Relaxed crystal structures

K4ThO4 (C2/m), relaxed in r2SCAN:
{"group": "C2/m", "cell": {"a": 12.825, "b": 3.754, "c": 9.069, "beta": 120.63}, "sites": [["K", "4i", 0.2082, 0, 0.823], ["K", "4i", 0.373, 0, 0.5965], ["Th", "2a", 0, 0, 0], ["O", "4i", 0.1795, 0, 0.2561], ["O", "4i", 0.4317, 0, 0.096]]}

K4ThO4 (P-1), relaxed in r2SCAN:
{"group": "P-1", "cell": {"a": 6.791, "b": 6.764, "c": 10.127, "alpha": 71.84, "beta": 80.85, "gamma": 67.49}, "sites": [["K", "2i", 0.2221, 0.0999, 0.1938], ["K", "2i", 0.2333, 0.9851, 0.5573], ["K", "2i", 0.263, 0.5555, 0.4], ["K", "2i", 0.2669, 0.7469, 0.9863], ["Th", "2i", 0.2128, 0.3466, 0.7684], ["O", "2i", 0.0186, 0.1392, 0.803], ["O", "2i", 0.0305, 0.6709, 0.6306], ["O", "2i", 0.3341, 0.3507, 0.9536], ["O", "2i", 0.4739, 0.2093, 0.6269]]}

Rb4HfO4 (P21/c), relaxed in r2SCAN:
{"group": "P2_1/c", "cell": {"a": 6.818, "b": 19.236, "c": 6.814, "beta": 113.37}, "sites": [["Rb", "4e", 0.1539, 0.0827, 0.2376], ["Rb", "4e", 0.2152, 0.2183, 0.693], ["Rb", "4e", 0.2781, 0.0135, 0.7562], ["Rb", "4e", 0.302, 0.6909, 0.3161], ["Hf", "4e", 0.2413, 0.6232, 0.8033], ["O", "4e", 0.0597, 0.6895, 0.5907], ["O", "4e", 0.0809, 0.5953, 0.9744], ["O", "4e", 0.2955, 0.5463, 0.6427], ["O", "4e", 0.4983, 0.1721, 0.5078]]}

Rb4HfO4 (P-1), relaxed in r2SCAN:
{"group": "P-1", "cell": {"a": 6.82, "b": 6.821, "c": 10.172, "alpha": 71.67, "beta": 79.37, "gamma": 66.41}, "sites": [["Rb", "2i", 0.2391, 0.0917, 0.1645], ["Rb", "2i", 0.2245, 0.9893, 0.5577], ["Rb", "2i", 0.284, 0.5358, 0.3795], ["Rb", "2i", 0.2634, 0.738, 0.9706], ["Hf", "2i", 0.2234, 0.3448, 0.7538], ["O", "2i", 0.0397, 0.1681, 0.8101], ["O", "2i", 0.0529, 0.646, 0.6485], ["O", "2i", 0.3621, 0.3393, 0.9081], ["O", "2i", 0.4545, 0.2059, 0.6282]]}
